Relaxed structures: HgGa4P4Se

Biaxial strain was applied to HgGa4P4Se in the (0001) plane. Positive strain is tensile. Indices refer to the conventional cell of the ordered crystal (R3m). The atoms and the rest of the lattice relaxed, so that the only stress is the imposed one.

HgGa4P4Se (R3m), relaxed in r2SCAN+D3(BJ) (our DFT code):
{"group": "R3m", "cell": {"a": 3.884, "c": 49.083}, "sites": [["Ga", "3a", 0, 0, 0.192], ["Ga", "3a", 0, 0, 0.3982], ["Ga", "3a", 0, 0, 0.5886], ["Ga", "3a", 0, 0, 0.7951], ["Hg", "3a", 0, 0, 0.0001], ["P", "3a", 0, 0, 0.0495], ["P", "3a", 0, 0, 0.24], ["P", "3a", 0, 0, 0.4462], ["P", "3a", 0, 0, 0.8431], ["Se", "3a", 0, 0, 0.6374]]}

HgGa4P4Se (R3m), relaxed in MS0 (VASP) (doubtful: the differences between the cells may be largely numerical noise or rounding):
{"group": "R3m", "cell": {"a": 3.912, "c": 49.268}, "sites": [["Ga", "3a", 0, 0, 0.2046], ["Ga", "3a", 0, 0, 0.4109], ["Ga", "3a", 0, 0, 0.6024], ["Ga", "3a", 0, 0, 0.8081], ["Hg", "3a", 0, 0, 0.0003], ["P", "3a", 0, 0, 0.1568], ["P", "3a", 0, 0, 0.554], ["P", "3a", 0, 0, 0.7598], ["P", "3a", 0, 0, 0.951], ["Se", "3a", 0, 0, 0.362]]}

HgGa4P4Se (R3m), -0.75% biaxial strain in the (0001) plane, relaxed in HSE06 (our DFT code):
{"group": "R3m", "cell": {"a": 3.886, "c": 49.463}, "sites": [["Ga", "3a", 0, 0, 0.1921], ["Ga", "3a", 0, 0, 0.3981], ["Ga", "3a", 0, 0, 0.5889], ["Ga", "3a", 0, 0, 0.7951], ["Hg", "3a", 0, 0, 0.9999], ["P", "3a", 0, 0, 0.0492], ["P", "3a", 0, 0, 0.2401], ["P", "3a", 0, 0, 0.4461], ["P", "3a", 0, 0, 0.8431], ["Se", "3a", 0, 0, 0.6377]]}

HgGa4P4Se (R3m), -0.75% biaxial strain in the (0001) plane, relaxed in PBEsol (our DFT code):
{"group": "R3m", "cell": {"a": 3.865, "c": 49.247}, "sites": [["Ga", "3a", 0, 0, 0.2049], ["Ga", "3a", 0, 0, 0.4112], ["Ga", "3a", 0, 0, 0.6019], ["Ga", "3a", 0, 0, 0.8079], ["Hg", "3a", 0, 0, 0.9999], ["P", "3a", 0, 0, 0.157], ["P", "3a", 0, 0, 0.5539], ["P", "3a", 0, 0, 0.76], ["P", "3a", 0, 0, 0.9508], ["Se", "3a", 0, 0, 0.3623]]}

HgGa4P4Se (R3m), -0.75% biaxial strain in the (0001) plane, relaxed in r2SCAN (our DFT code):
{"group": "R3m", "cell": {"a": 3.874, "c": 49.454}, "sites": [["Ga", "3a", 0, 0, 0.1921], ["Ga", "3a", 0, 0, 0.3983], ["Ga", "3a", 0, 0, 0.5887], ["Ga", "3a", 0, 0, 0.7952], ["Hg", "3a", 0, 0, 0.0003], ["P", "3a", 0, 0, 0.0494], ["P", "3a", 0, 0, 0.2399], ["P", "3a", 0, 0, 0.4461], ["P", "3a", 0, 0, 0.843], ["Se", "3a", 0, 0, 0.6373]]}

HgGa4P4Se (R3m), -0.75% biaxial strain in the (0001) plane, relaxed in r2SCAN+D3(BJ) (our DFT code):
{"group": "R3m", "cell": {"a": 3.855, "c": 49.257}, "sites": [["Ga", "3a", 0, 0, 0.192], ["Ga", "3a", 0, 0, 0.3983], ["Ga", "3a", 0, 0, 0.5886], ["Ga", "3a", 0, 0, 0.7952], ["Hg", "3a", 0, 0, 0.0003], ["P", "3a", 0, 0, 0.0494], ["P", "3a", 0, 0, 0.2399], ["P", "3a", 0, 0, 0.4461], ["P", "3a", 0, 0, 0.843], ["Se", "3a", 0, 0, 0.6373]]}

HgGa4P4Se (R3m), +0.75% biaxial strain in the (0001) plane, relaxed in HSE06 (our DFT code):
{"group": "R3m", "cell": {"a": 3.945, "c": 49.115}, "sites": [["Ga", "3a", 0, 0, 0.2051], ["Ga", "3a", 0, 0, 0.4112], ["Ga", "3a", 0, 0, 0.6022], ["Ga", "3a", 0, 0, 0.808], ["Hg", "3a", 0, 0, 0.0005], ["P", "3a", 0, 0, 0.1567], ["P", "3a", 0, 0, 0.5538], ["P", "3a", 0, 0, 0.7596], ["P", "3a", 0, 0, 0.9507], ["Se", "3a", 0, 0, 0.362]]}

HgGa4P4Se (R3m), +0.75% biaxial strain in the (0001) plane, relaxed in PBEsol (our DFT code):
{"group": "R3m", "cell": {"a": 3.923, "c": 48.871}, "sites": [["Ga", "3a", 0, 0, 0.1919], ["Ga", "3a", 0, 0, 0.3978], ["Ga", "3a", 0, 0, 0.5887], ["Ga", "3a", 0, 0, 0.7949], ["Hg", "3a", 0, 0, 0.9997], ["P", "3a", 0, 0, 0.0493], ["P", "3a", 0, 0, 0.2403], ["P", "3a", 0, 0, 0.4462], ["P", "3a", 0, 0, 0.8432], ["Se", "3a", 0, 0, 0.638]]}

HgGa4P4Se (R3m), +0.75% biaxial strain in the (0001) plane, relaxed in r2SCAN (our DFT code):
{"group": "R3m", "cell": {"a": 3.933, "c": 49.115}, "sites": [["Ga", "3a", 0, 0, 0.1919], ["Ga", "3a", 0, 0, 0.398], ["Ga", "3a", 0, 0, 0.5886], ["Ga", "3a", 0, 0, 0.795], ["Hg", "3a", 0, 0, 0.9999], ["P", "3a", 0, 0, 0.0495], ["P", "3a", 0, 0, 0.2402], ["P", "3a", 0, 0, 0.4463], ["P", "3a", 0, 0, 0.8432], ["Se", "3a", 0, 0, 0.6376]]}

HgGa4P4Se (R3m), +0.75% biaxial strain in the (0001) plane, relaxed in r2SCAN+D3(BJ) (our DFT code):
{"group": "R3m", "cell": {"a": 3.913, "c": 48.909}, "sites": [["Ga", "3a", 0, 0, 0.205], ["Ga", "3a", 0, 0, 0.4115], ["Ga", "3a", 0, 0, 0.602], ["Ga", "3a", 0, 0, 0.8081], ["Hg", "3a", 0, 0, 0], ["P", "3a", 0, 0, 0.1568], ["P", "3a", 0, 0, 0.5537], ["P", "3a", 0, 0, 0.7599], ["P", "3a", 0, 0, 0.9504], ["Se", "3a", 0, 0, 0.3624]]}

HgGa4P4Se (R3m), +1.5% biaxial strain in the (0001) plane, relaxed in HSE06 (our DFT code):
{"group": "R3m", "cell": {"a": 3.974, "c": 48.946}, "sites": [["Ga", "3a", 0, 0, 0.2052], ["Ga", "3a", 0, 0, 0.4113], ["Ga", "3a", 0, 0, 0.6023], ["Ga", "3a", 0, 0, 0.8081], ["Hg", "3a", 0, 0, 0.0006], ["P", "3a", 0, 0, 0.1566], ["P", "3a", 0, 0, 0.5537], ["P", "3a", 0, 0, 0.7595], ["P", "3a", 0, 0, 0.9507], ["Se", "3a", 0, 0, 0.3619]]}

HgGa4P4Se (R3m), +1.5% biaxial strain in the (0001) plane, relaxed in PBEsol (our DFT code):
{"group": "R3m", "cell": {"a": 3.952, "c": 48.693}, "sites": [["Ga", "3a", 0, 0, 0.1919], ["Ga", "3a", 0, 0, 0.3977], ["Ga", "3a", 0, 0, 0.5887], ["Ga", "3a", 0, 0, 0.7948], ["Hg", "3a", 0, 0, 0.9995], ["P", "3a", 0, 0, 0.0494], ["P", "3a", 0, 0, 0.2405], ["P", "3a", 0, 0, 0.4463], ["P", "3a", 0, 0, 0.8433], ["Se", "3a", 0, 0, 0.6382]]}

HgGa4P4Se (R3m), +1.5% biaxial strain in the (0001) plane, relaxed in r2SCAN (our DFT code):
{"group": "R3m", "cell": {"a": 3.962, "c": 48.947}, "sites": [["Ga", "3a", 0, 0, 0.1919], ["Ga", "3a", 0, 0, 0.3979], ["Ga", "3a", 0, 0, 0.5885], ["Ga", "3a", 0, 0, 0.7949], ["Hg", "3a", 0, 0, 0.9997], ["P", "3a", 0, 0, 0.0496], ["P", "3a", 0, 0, 0.2403], ["P", "3a", 0, 0, 0.4463], ["P", "3a", 0, 0, 0.8433], ["Se", "3a", 0, 0, 0.6378]]}

HgGa4P4Se (R3m), +1.5% biaxial strain in the (0001) plane, relaxed in r2SCAN+D3(BJ) (our DFT code):
{"group": "R3m", "cell": {"a": 3.942, "c": 48.739}, "sites": [["Ga", "3a", 0, 0, 0.2051], ["Ga", "3a", 0, 0, 0.4115], ["Ga", "3a", 0, 0, 0.6021], ["Ga", "3a", 0, 0, 0.8081], ["Hg", "3a", 0, 0, 0.0002], ["P", "3a", 0, 0, 0.1567], ["P", "3a", 0, 0, 0.5536], ["P", "3a", 0, 0, 0.7597], ["P", "3a", 0, 0, 0.9504], ["Se", "3a", 0, 0, 0.3623]]}

HgGa4P4Se (R3m), +1.5% biaxial strain in the (0001) plane, relaxed in MS0 (VASP) (doubtful: the differences between the cells may be largely numerical noise or rounding):
{"group": "R3m", "cell": {"a": 3.971, "c": 48.88}, "sites": [["Ga", "3a", 0, 0, 0.2051], ["Ga", "3a", 0, 0, 0.4109], ["Ga", "3a", 0, 0, 0.6028], ["Ga", "3a", 0, 0, 0.8081], ["Hg", "3a", 0, 0, 0.0006], ["P", "3a", 0, 0, 0.1566], ["P", "3a", 0, 0, 0.5539], ["P", "3a", 0, 0, 0.7594], ["P", "3a", 0, 0, 0.9508], ["Se", "3a", 0, 0, 0.3615]]}

HgGa4P4Se (R3m), +1.5% biaxial strain in the (0001) plane, other dimensions held, relaxed in HSE06 (our DFT code):
{"group": "R3m", "cell": {"a": 3.974, "c": 49.292}, "sites": [["Ga", "3a", 0, 0, 0.2051], ["Ga", "3a", 0, 0, 0.4112], ["Ga", "3a", 0, 0, 0.6022], ["Ga", "3a", 0, 0, 0.808], ["Hg", "3a", 0, 0, 0.0006], ["P", "3a", 0, 0, 0.1567], ["P", "3a", 0, 0, 0.5538], ["P", "3a", 0, 0, 0.7596], ["P", "3a", 0, 0, 0.9507], ["Se", "3a", 0, 0, 0.362]]}

HgGa4P4Se (R3m), +1.5% biaxial strain in the (0001) plane, other dimensions held, relaxed in PBEsol (our DFT code):
{"group": "R3m", "cell": {"a": 3.952, "c": 49.057}, "sites": [["Ga", "3a", 0, 0, 0.192], ["Ga", "3a", 0, 0, 0.3977], ["Ga", "3a", 0, 0, 0.5888], ["Ga", "3a", 0, 0, 0.7949], ["Hg", "3a", 0, 0, 0.9996], ["P", "3a", 0, 0, 0.0493], ["P", "3a", 0, 0, 0.2404], ["P", "3a", 0, 0, 0.4462], ["P", "3a", 0, 0, 0.8433], ["Se", "3a", 0, 0, 0.6382]]}

HgGa4P4Se (R3m), +1.5% biaxial strain in the (0001) plane, other dimensions held, relaxed in r2SCAN (our DFT code):
{"group": "R3m", "cell": {"a": 3.962, "c": 49.281}, "sites": [["Ga", "3a", 0, 0, 0.1919], ["Ga", "3a", 0, 0, 0.398], ["Ga", "3a", 0, 0, 0.5886], ["Ga", "3a", 0, 0, 0.795], ["Hg", "3a", 0, 0, 0.9998], ["P", "3a", 0, 0, 0.0495], ["P", "3a", 0, 0, 0.2402], ["P", "3a", 0, 0, 0.4463], ["P", "3a", 0, 0, 0.8432], ["Se", "3a", 0, 0, 0.6377]]}

HgGa4P4Se (R3m), +1.5% biaxial strain in the (0001) plane, other dimensions held, relaxed in r2SCAN+D3(BJ) (our DFT code):
{"group": "R3m", "cell": {"a": 3.942, "c": 49.072}, "sites": [["Ga", "3a", 0, 0, 0.205], ["Ga", "3a", 0, 0, 0.4114], ["Ga", "3a", 0, 0, 0.602], ["Ga", "3a", 0, 0, 0.8081], ["Hg", "3a", 0, 0, 0.0001], ["P", "3a", 0, 0, 0.1568], ["P", "3a", 0, 0, 0.5537], ["P", "3a", 0, 0, 0.7598], ["P", "3a", 0, 0, 0.9505], ["Se", "3a", 0, 0, 0.3623]]}
